Relaxed structures: amorphous Hf55Mg40La5 oxide

A learned potential made each cell by melting and quenching, and DFT then relaxed it at 0 K.

A cell of the glass, with its volume free (Hf21La2Mg15O60), relaxed in r2SCAN+rVV10:
98
Lattice="10.6286 0 0 0 10.6286 0 0 0 10.6286" pbc="T T T"
La 1.55 10.62 0.026
O 1.306 3.483 0.299
O 1.47 7.483 0.302
O 8.307 3.634 0.381
Mg 1.213 5.452 0.456
Hf 6.538 0.474 0.818
O 7.153 5.979 0.775
Mg 10.323 8.131 0.847
O 5.589 3.944 1.446
Hf 8.935 5.198 1.389
Hf 3.174 7.612 1.412
O 3.34 9.598 1.494
O 6.57 9.244 1.567
O 2.364 1.438 1.677
O 0.158 9.888 1.796
O 5.099 1.277 2.001
O 2.273 5.639 2.104
Mg 9.312 0.574 2.306
O 7.572 1.483 2.252
Hf 1.369 3.025 2.281
Mg 6.127 5.611 2.421
O 9.694 7.028 2.352
O 10.576 4.614 2.502
O 4.618 6.891 2.573
Hf 3.537 0.342 2.912
O 10.381 2.125 3.019
O 1.811 8.069 3.011
Hf 6.139 2.688 3.147
O 7.928 4.236 3.109
Mg 5.788 8.419 3.164
Mg 3.631 5.212 3.547
Hf 0.798 6.286 3.561
O 7.002 6.958 3.627
O 2.532 3.499 3.848
Hf 0.678 9.493 3.854
O 9.309 9.942 3.888
O 5.453 4.563 4.001
Mg 8.665 7.937 3.955
O 1.928 0.443 4.13
Hf 9.487 3.598 4.286
O 4.44 9.443 4.268
O 4.385 1.641 4.41
O 10.519 7.718 4.725
O 6.789 1.896 4.943
O 2.564 6.295 4.884
O 0.234 4.879 5.008
Hf 6.783 5.685 5.268
Mg 8.656 0.235 5.47
Hf 2.793 2.401 5.546
O 6.994 9.839 5.498
Hf 5.362 0.308 5.724
O 9.221 2.149 5.682
O 8.261 4.431 5.743
Hf 3.548 7.965 5.67
O 1.888 9.07 5.833
O 8.042 7.172 5.991
O 5.258 6.744 6.161
O 1.125 1.73 6.284
Mg 1.448 5.411 6.465
Mg 9.796 7.792 6.528
O 5.85 4.277 6.665
Mg 6.68 8.368 6.746
O 3.472 0.835 6.797
Hf 7.418 2.844 6.769
O 10.029 9.807 6.788
O 2.881 3.98 6.907
O 4.811 9.183 6.952
Hf 1.525 10.567 7.152
O 5.89 1.508 7.296
Mg 10.244 2.129 7.385
O 3.026 6.958 7.451
O 0.172 6.538 7.636
Hf 4.501 5.32 7.695
O 8.47 1.339 7.943
O 0.339 3.735 8.176
O 7.621 8.813 8.436
O 7.921 3.896 8.523
Mg 9.602 5.074 8.625
O 2.241 9.324 8.644
O 0.309 0.706 8.696
Hf 9.138 10.107 8.721
Mg 4.142 9.091 8.78
Hf 4.752 1.582 8.895
Hf 1.498 7.385 8.893
Hf 2.093 3.503 9.073
O 4.438 3.669 9.099
O 5.833 5.873 9.063
O 2.771 1.59 9.271
O 2.277 5.498 9.368
O 10.373 8.745 9.574
Mg 8.337 2.217 9.71
O 5.19 10.445 9.799
O 6.336 2.126 10.075
O 4.145 7.768 10.244
Hf 6.386 4.233 10.263
La 6.477 7.854 10.257
O 10.001 5.848 10.423
O 8.479 0.333 10.546

A cell of the glass, with its volume free (Hf21La2Mg16O61), relaxed in r2SCAN+rVV10:
100
Lattice="10.543 0 0 0 10.543 0 0 0 10.543" pbc="T T T"
Mg 9.084 1.43 0.318
Hf 8.473 4.555 0.264
Hf 6.88 7.192 0.418
Mg 6.7 10.204 0.566
Mg 3.907 8.708 0.754
O 4.752 2.343 0.856
O 10.305 4.743 0.905
O 7.847 2.825 1.03
O 2.408 4.491 1.027
Hf 9.7 8.838 0.968
O 4.764 5.202 1.279
O 8.428 0.021 1.535
O 0.125 1.95 1.47
O 2.936 7.145 1.618
Mg 1.793 0.881 1.744
O 7.477 5.629 1.651
O 5.628 8.168 1.652
O 0.253 7.336 1.957
O 8.215 7.945 2.034
O 0.488 9.897 2.049
O 3.058 9.822 2.086
O 5.916 0.216 2.368
Hf 6.642 2.069 2.366
Hf 0.98 5.403 2.357
Hf 3.767 3.735 2.525
Mg 4.698 6.749 2.648
Mg 9.704 0.827 2.879
Hf 1.733 8.435 2.967
O 3.185 1.633 3.073
Mg 7.339 9.346 3.238
O 2.001 3.946 3.425
O 5.444 3.037 3.547
Hf 8.265 6.428 3.542
Hf 4.291 10.41 3.6
O 8.07 2.017 3.712
O 10.006 5.059 3.706
O 4.344 5.307 3.96
O 1.691 6.608 4.013
O 3.697 8.346 4.132
O 8.967 10.104 4.18
O 6.817 7.63 4.347
O 7.383 4.832 4.419
Mg 8.995 3.622 4.589
O 1.326 9.498 4.68
O 9.591 7.355 4.765
O 6.225 10.23 4.888
La 1.955 2.392 5.172
O 10.014 1.97 5.323
O 3.579 0.369 5.421
Hf 5.709 4.077 5.401
Hf 3.392 6.496 5.405
Hf 8.116 0.85 5.477
Mg 10.07 9.097 5.522
Hf 0.333 5.999 5.618
O 4.042 2.964 6.042
O 2.067 4.937 5.975
O 6.585 2.164 6.135
Hf 6.471 8.519 6.188
O 9.638 4.499 6.333
Hf 2.599 9.363 6.308
O 4.674 5.479 6.545
O 1.896 7.421 6.519
O 4.426 8.213 6.635
O 8.402 9.492 6.582
Mg 4.874 1.209 6.655
O 6.976 4.396 7.081
Mg 10.119 2.747 7.23
O 10.069 6.81 7.347
O 0.842 9.738 7.294
Mg 3.098 4.109 7.449
O 7.09 6.984 7.355
O 8.609 1.397 7.455
O 1.497 2.77 7.719
Hf 8.542 5.648 7.794
O 6.233 9.868 7.797
O 3.305 10.473 8.11
Hf 7.125 2.659 8.214
Mg 5.648 5.677 8.215
O 5.161 2.167 8.444
Mg 1.04 7.229 8.488
Hf 8.214 10.136 8.526
Mg 4.62 8.813 8.613
O 9.202 3.629 8.944
O 4.043 4.644 9.103
Hf 1.319 10.027 9.188
O 1.632 5.596 9.273
O 10.018 0.312 9.547
O 6.785 4.301 9.511
O 2.79 8.237 9.533
O 7.347 1.057 9.68
O 8.41 6.306 9.742
O 5.223 7.059 9.68
Hf 4.161 1.106 9.773
O 0.215 8.448 9.835
La 1.061 3.338 10.005
O 7.82 8.86 10.127
O 2.23 1.022 10.334
Hf 3.233 6.089 10.327
O 4.954 9.98 10.275
Mg 5.219 3.934 10.439

A cell of the glass, with its volume free (Hf21La2Mg15O60), relaxed in r2SCAN+rVV10:
98
Lattice="10.7033 0 0 0 10.7033 0 0 0 10.7033" pbc="T T T"
O 8.3 3.31 0.001
Mg 1.984 0.614 0.126
Hf 5.34 6.536 0.101
O 3.387 7.515 0.106
Hf 10.328 2.69 0.392
La 8.859 5.677 0.423
Mg 0.186 8.385 0.478
O 5.991 1.438 0.746
O 2.073 5.127 0.71
Hf 6.41 3.498 0.909
O 4.756 4.802 0.937
O 3.813 10.647 0.886
La 7.08 9.478 1.097
O 0.592 1.263 1.379
Mg 3.715 8.778 1.518
O 5.468 7.921 1.623
O 3.069 2.503 1.73
O 10.159 7.014 1.775
O 10.39 3.989 1.916
O 7.566 4.613 2.075
Mg 0.898 5.488 2.241
Hf 4.559 1.271 2.362
O 0.78 9.267 2.502
Mg 10.3 0.255 2.629
Mg 3.821 4.3 2.572
O 8.886 1.733 2.77
Mg 1.341 2.614 2.835
O 5.454 3.005 2.892
O 8.782 9.667 2.951
O 6.109 10.642 3.002
Mg 8.855 3.744 3.461
O 2.129 4.31 3.538
Hf 10.052 8.05 3.498
O 3.455 8.765 3.465
O 4.869 5.417 3.764
Hf 7.749 0.68 4.02
O 0.975 0.986 4.023
O 0.411 6.367 4.071
O 3.746 0.665 4.163
Mg 4.221 7.115 4.199
Hf 2.022 9.947 4.279
Mg 5.065 9.797 4.455
O 10.522 3.512 4.704
Hf 5.94 4.166 4.803
O 7.233 2.451 4.853
O 7.746 5.084 4.91
O 8.626 7.833 5.071
O 0.413 8.928 5.057
Hf 1.427 5.176 5.196
O 9.273 0.38 5.389
O 3.019 6.338 5.642
O 5.137 8.216 5.599
O 6.532 10.599 5.639
Hf 0.004 1.851 5.656
Mg 3.542 1.399 6.214
O 4.778 3.066 6.198
O 2.609 10.215 6.199
Hf 9.526 9.212 6.32
Hf 7.737 6.389 6.437
Mg 6.325 1.77 6.474
O 1.798 2.313 6.568
O 5.752 5.461 6.624
O 0.762 5.013 7.094
Hf 4.253 7.119 7.112
O 9.997 2.489 7.44
Hf 6.08 9.641 7.395
O 0.277 10.127 7.472
O 5.116 0.753 7.64
O 9.311 7.596 7.57
O 6.631 7.676 7.643
O 8.554 5.171 7.821
O 8.272 9.962 7.848
O 6.806 2.904 7.947
O 2.274 7.491 8.002
O 4.256 8.955 7.983
Hf 2.243 9.54 8.099
Hf 1.171 3.346 8.205
Mg 10.329 6.091 8.213
Hf 5.176 4.162 8.323
Hf 8.577 3.312 8.638
O 2.826 4.402 8.776
O 4.516 6.153 8.921
Mg 7.955 8.201 9.014
O 2.997 0.397 9.106
Hf 9.873 10.403 9.159
O 10.368 4.195 9.504
O 6.258 9.929 9.545
Hf 4.872 0.73 9.715
O 9.38 1.456 9.727
O 4.608 2.748 9.677
Hf 2.287 6.26 9.745
O 6.461 4.771 9.861
O 0.362 6.836 9.892
O 1.421 2.417 10.006
O 0.976 9.772 9.963
O 7.23 7.252 10.544
O 9.116 9.114 10.453
Mg 3.025 3.516 10.7

A cell of the glass, with its volume free (Hf21La2Mg15O60), relaxed in r2SCAN+rVV10:
98
Lattice="10.8473 0 0 0 10.8473 0 0 0 10.8473" pbc="T T T"
O 4.872 9.98 0.048
O 9.829 0.184 0.205
O 2.133 4.252 0.482
Mg 9.464 8.674 0.465
O 4.78 6.805 0.625
O 7.132 1.96 0.701
Mg 8.553 5.223 0.785
Mg 3.292 8.183 0.767
O 2.438 10.113 0.763
O 9.522 3.319 1.046
O 3.864 1.788 1.084
O 1.769 7.079 1.112
Mg 0.685 10.673 1.279
Hf 0.667 3.279 1.483
O 9.326 6.933 1.534
Hf 8.826 1.456 1.558
Hf 4.11 10.749 1.89
O 6.925 5.462 2.074
La 5.75 3.145 2.174
O 10.842 9.069 2.198
O 0.061 4.993 2.308
O 0.137 1.383 2.354
O 4.404 8.756 2.442
Hf 0.435 6.944 2.502
Hf 5.494 6.997 2.545
O 8.487 10.515 2.573
O 5.472 0.827 3.076
Mg 8.337 6.418 3.258
O 2.822 0.39 3.44
O 7.886 2.196 3.371
O 1.665 3.27 3.377
O 4.274 5.956 3.553
Mg 7.147 0.254 3.913
Mg 3.041 4.527 3.91
O 6.909 7.683 3.863
Hf 9.716 9.548 3.869
O 1.56 6.217 4.098
Hf 1.158 1.44 4.218
O 4.395 3.034 4.23
Mg 0.313 4.476 4.31
O 9.853 7.555 4.255
O 9.245 5.106 4.503
Hf 4.295 1.092 4.851
O 0.011 10.763 4.93
O 10.398 2.617 4.954
Hf 8.398 3.263 4.989
O 6.7 4.318 5.088
Mg 3.204 6.903 5.084
O 8.2 9.879 5.138
O 5.698 10.462 5.346
Hf 6.625 8.594 5.687
O 2.499 1.43 5.751
O 3.404 4.953 5.91
Hf 9.796 6.432 6.033
O 4.822 7.707 6.048
Hf 5.146 3.893 6.143
Mg 9.85 0.968 6.345
O 8.057 1.851 6.36
O 0.471 4.954 6.39
O 5.194 1.958 6.537
O 8.025 7.248 6.725
Mg 6.634 0.55 6.952
O 2.324 7.284 6.99
O 10.509 7.994 7.033
O 8.867 4.779 7.236
Hf 2.192 5.252 7.516
O 7.076 9.454 7.514
Mg 2.259 1.652 7.632
O 0.293 2.059 7.566
O 5.804 4.614 7.914
Mg 7.343 5.857 7.954
Hf 4.06 7.755 7.972
O 9.531 10.71 7.952
Hf 10.406 3.879 8.105
Hf 9.023 8.829 8.205
O 4.453 9.688 8.237
O 2.55 3.486 8.342
Mg 1.074 8.509 8.326
O 1.408 10.636 8.592
O 5.866 7.329 8.803
O 6.622 0.649 8.944
O 0.624 5.329 9.004
O 3.525 5.92 9.025
O 3.636 1.318 9.068
Hf 10.617 0.923 9.324
O 9.391 2.631 9.306
La 7.015 2.774 9.314
Hf 6.239 9.641 9.42
O 2.698 8.308 9.529
O 10.44 8.525 9.605
Hf 3.111 10.363 9.674
O 7.439 5.269 9.957
Hf 5.413 5.677 9.991
O 7.932 8.837 10.03
Hf 3.185 2.823 10.321
Mg 1.879 5.964 10.419
O 1.191 1.888 10.601
O 5.01 3.789 10.586

A cell of the glass, with its volume free (Hf22La2Mg16O63), relaxed in r2SCAN+rVV10:
103
Lattice="10.825 0 0 0 10.825 0 0 0 10.825" pbc="T T T"
O 2.089 2.125 0
O 5.196 7.885 0.101
O 9.739 10.263 0.063
O 6.812 4.67 0.165
O 10.109 2.116 0.477
O 1.604 9.475 0.457
O 7.54 1.991 0.698
O 7.049 10.22 0.836
Hf 5.703 6.101 1.01
Mg 3.704 3.57 1.052
Mg 5.771 1.306 1.225
O 10.693 7.319 1.159
O 4.053 0.007 1.28
Mg 8.976 6.26 1.257
O 2.731 7.229 1.283
Hf 8.787 0.683 1.481
O 7.264 7.176 1.593
Hf 10.72 9.316 1.56
Hf 0.999 2.397 1.727
O 8.959 4.325 1.677
O 2.012 4.153 1.936
Hf 3.187 9.153 1.919
O 0.05 0.422 2.362
O 4.766 2.636 2.469
Hf 6.758 9.024 2.546
O 8.887 9.505 2.7
O 5.163 5.365 2.769
La 1.316 6.178 2.94
O 4.834 8.323 2.998
O 1.303 8.971 3.042
O 2.202 1.586 3.12
O 6.131 0.114 3.184
Mg 4.147 0.956 3.306
O 8.494 1.558 3.324
O 10.796 2.968 3.357
Hf 8.962 3.661 3.587
O 9.574 5.689 3.748
O 3.195 10.168 3.875
Hf 1.177 0.042 4.123
Hf 5.094 3.739 4.135
O 7.385 7.807 4.088
Mg 5.639 6.757 4.155
O 7.035 3.384 4.362
Mg 1.488 2.957 4.576
Hf 7.029 1.231 4.72
O 2.907 6.93 4.793
Hf 9.007 8.754 4.763
O 1.151 4.863 4.953
O 5.037 1.766 5.076
O 3.291 3.509 5.16
O 10.678 7.595 5.158
Hf 3.706 8.756 5.191
O 10.428 10.249 5.24
O 7.615 10.189 5.394
O 4.999 5.328 5.471
O 9.525 3.711 5.583
O 1.808 1.259 5.663
Hf 10.217 5.591 5.655
O 5.416 7.941 5.733
Hf 2.825 5.308 6.097
O 4.563 10.33 6.472
O 7.869 1.631 6.609
O 2.26 9.017 6.626
Hf 3.488 1.972 6.695
O 9.025 8.54 6.839
Mg 6.431 9.322 6.775
Mg 8.954 10.741 6.844
Mg 5.399 6.463 6.991
Hf 0.306 8.454 7.043
O 0.859 6.189 7.12
Mg 8.628 3.367 7.282
O 9.035 5.555 7.411
O 2.382 3.506 7.554
O 5.08 2.59 7.85
O 3.631 5.944 7.812
O 10.584 10.294 8.021
Mg 6.617 1.288 8.198
Hf 3.682 9.747 8.176
O 5.366 8.379 8.26
O 2.758 0.742 8.394
O 7.506 10.339 8.385
O 6.17 5.685 8.542
O 10.167 3.401 8.81
Hf 10.628 5.397 8.773
Mg 7.917 6.368 8.869
O 7.517 3.007 8.971
O 10.789 7.729 9.005
Mg 2.811 4.626 9.083
La 0.57 1.371 9.153
O 2.862 8.214 9.244
Mg 9.31 9.246 9.201
Mg 4.421 6.95 9.332
Hf 5.716 3.856 9.379
O 5.015 10.727 9.399
O 7.924 8.035 9.73
Hf 6.415 9.265 9.931
O 1.393 5.536 9.981
O 9.195 5.523 10.166
Mg 3.654 1.022 10.322
O 4.238 5.106 10.453
Hf 1.498 7.518 10.47
O 4.872 2.498 10.63
Hf 8.659 3.504 10.689

A cell of the glass, with its volume free (Hf22La2Mg16O63), relaxed in r2SCAN+rVV10:
103
Lattice="10.8325 0 0 0 10.8325 0 0 0 10.8325" pbc="T T T"
O 10.429 1.026 0.102
O 2.708 8.24 0.098
O 6.146 8.197 0.436
O 4.511 6.113 0.646
O 4.771 2.503 0.688
O 10.67 4.017 0.704
O 7.874 6.11 0.737
O 2.207 0.454 0.809
O 0.075 9.587 0.928
O 7.276 0.945 1.018
Hf 8.966 10.701 1.022
Mg 8.746 4.354 1.096
O 4.81 10.551 1.087
O 1.156 6.439 1.192
O 2.888 4.17 1.344
O 6.75 3.91 1.363
Hf 6.134 5.835 1.759
Hf 10.464 7.73 1.803
O 8.489 8.836 1.767
Mg 0.607 0.949 1.917
Mg 2.961 7.142 1.859
Hf 1.139 4.333 2.088
Mg 5.804 9.064 2.226
Hf 3.288 10.475 2.411
O 9.653 0.637 2.73
O 3.924 8.698 2.873
O 8.9 3.926 3.023
O 0.693 2.549 3.088
La 5.868 2.497 3.142
O 9.212 6.81 3.171
O 6.197 7.291 3.174
O 5.295 4.777 3.291
O 0.857 8.266 3.312
O 1.575 0.092 3.437
O 0.619 5.363 3.704
O 4.054 0.823 3.866
Hf 9.501 2.301 3.942
O 3.152 6.493 3.87
Hf 7.932 8.121 3.993
O 6.513 9.722 4.086
O 2.918 3.339 4.164
Mg 9.557 5.24 4.316
Mg 0.201 9.939 4.439
O 7.706 1.675 4.503
Mg 4.63 7.765 4.581
Hf 1.95 1.704 4.696
Hf 1.341 6.894 4.727
Hf 4.041 4.793 4.826
O 9.242 9.337 4.849
O 10.729 1.074 5.239
Mg 5.086 10.597 5.207
Mg 7.883 10.762 5.395
O 5.345 3.377 5.563
O 9.879 3.568 5.658
O 10.417 6.291 5.785
O 7.616 7.367 5.824
O 1.062 8.625 5.954
O 4.874 6.297 6.058
O 4.059 9.134 6.054
O 2.259 5.507 6.209
O 2.316 0.401 6.304
O 1.447 2.867 6.54
O 6.328 0.387 6.661
Hf 0.42 4.746 6.865
Hf 10.061 1.717 7.063
O 9.166 10.677 7.123
Hf 6.109 2.655 7.245
O 7.177 4.581 7.222
La 9.741 8.197 7.171
Hf 2.428 9.361 7.207
Hf 6.553 6.397 7.263
O 4.299 1.807 7.48
O 8.12 2.153 7.721
Mg 3.488 6.1 7.658
Hf 2.396 1.772 7.942
Mg 4.944 10.824 8.049
Mg 7.709 0.221 8.335
O 10.384 3.526 8.273
O 0.235 6.217 8.268
O 2.919 7.789 8.384
O 0.494 1.028 8.548
Mg 8.502 3.997 8.475
O 7.947 7.192 8.578
O 5.17 6.331 8.74
O 0.703 8.971 8.83
O 2.897 10.743 8.926
O 5.35 9.249 9.036
O 5.566 3.566 9.163
O 6.127 0.949 9.354
O 2.618 5.483 9.462
O 2.719 2.638 9.71
Hf 1.239 7.037 9.817
Hf 4.456 7.765 9.951
O 8.186 9.858 10.012
Mg 10.427 2.791 10.103
Hf 1 10.492 10.124
O 8.449 3.288 10.25
Hf 3.826 4.177 10.459
Hf 8.082 7.775 10.48
Hf 6.606 2.519 10.634
O 10.076 7.403 10.593
Mg 6.221 10.219 10.572
Mg 3.782 1.075 10.658
